Relaxed structures: In0.875Ga0.125As/In0.75Al0.25As on In0.75Al0.25As(001)

Each layer is strained to the substrate's lattice, and an alloy is one quasirandom cell.

A superlattice of the two layers (Al5As48Ga3In40), relaxed in r2SCAN:
96
Lattice="8.4584 0 0 0 8.4584 0 0 0 36.1756" pbc="T T T"
In 0.011 8.457 0.734
In 0.01 4.229 0.792
Ga 4.218 4.229 0.8
In 4.218 8.457 0.783
As 2.21 4.216 2.249
As 6.247 4.228 2.217
As 2.101 0.013 2.312
As 6.357 0 2.279
In 6.33 2.129 3.8
In 2.128 6.329 3.806
In 6.33 6.328 3.791
In 2.129 2.13 3.858
As 4.235 6.346 5.349
As 8.452 6.334 5.327
As 4.257 2.111 5.395
As 8.432 2.122 5.372
In 8.43 4.25 6.902
In 4.257 4.251 6.907
In 4.255 8.435 6.913
In 8.43 8.435 6.909
As 2.122 0 8.418
As 2.113 4.229 8.396
As 6.346 4.329 8.495
As 6.331 8.356 8.516
In 2.136 2.128 9.943
In 6.329 2.125 9.942
In 2.132 6.331 9.942
Ga 6.331 6.328 9.946
As 0.002 2.097 11.443
As 4.329 6.256 11.421
As 8.361 6.356 11.35
As 4.235 2.207 11.514
Ga 4.259 4.253 12.896
In 8.441 4.252 12.906
In 4.254 8.438 12.922
In 8.434 8.431 12.962
As 2.221 4.258 14.305
As 6.246 4.233 14.358
As 6.323 -0.001 14.51
As 2.135 8.44 14.455
In 2.156 2.167 15.91
In 6.304 2.165 15.975
In 2.158 6.298 15.955
In 6.304 6.296 15.977
As 0.02 2.143 17.44
As 0.008 6.318 17.451
As 4.209 2.229 17.554
As 4.223 6.232 17.567
In 0.012 0.002 18.965
In 4.219 0.002 18.964
In 0.011 4.229 19.023
Al 4.22 4.23 18.991
As 6.224 4.23 20.42
As 6.334 0 20.486
As 2.237 4.242 20.452
As 2.127 8.446 20.519
In 2.181 2.131 22.011
In 6.28 2.131 21.996
In 6.283 6.328 22.003
In 2.182 6.327 22.061
As 8.454 2.125 23.439
As 8.437 6.337 23.483
As 4.236 2.114 23.655
As 4.262 6.345 23.696
Al 4.249 0.019 25.002
In 8.428 0.022 24.993
Al 4.25 4.21 24.998
In 8.429 4.211 24.992
As 2.22 0.001 26.381
As 2.212 4.228 26.362
As 6.227 0.102 26.479
As 6.238 4.127 26.46
In 2.167 2.125 27.916
Al 6.289 2.127 27.912
In 2.174 6.333 27.912
In 6.29 6.334 27.909
As 8.356 2.101 29.272
As 4.334 2.209 29.427
As 0.001 6.361 29.367
As 4.233 6.251 29.525
In 8.437 4.205 30.846
In 4.25 0.025 30.909
In 8.434 0.027 30.901
Al 4.251 4.207 30.887
As 2.208 4.201 32.268
As 6.249 4.225 32.32
As 2.121 0.018 32.421
As 6.334 0.002 32.474
In 2.154 2.162 33.921
In 6.304 2.164 33.942
In 2.155 6.289 33.877
In 6.306 6.291 33.939
As 0.007 2.14 35.407
As 0.019 6.315 35.396
As 4.221 2.221 35.538
As 4.21 6.235 35.525
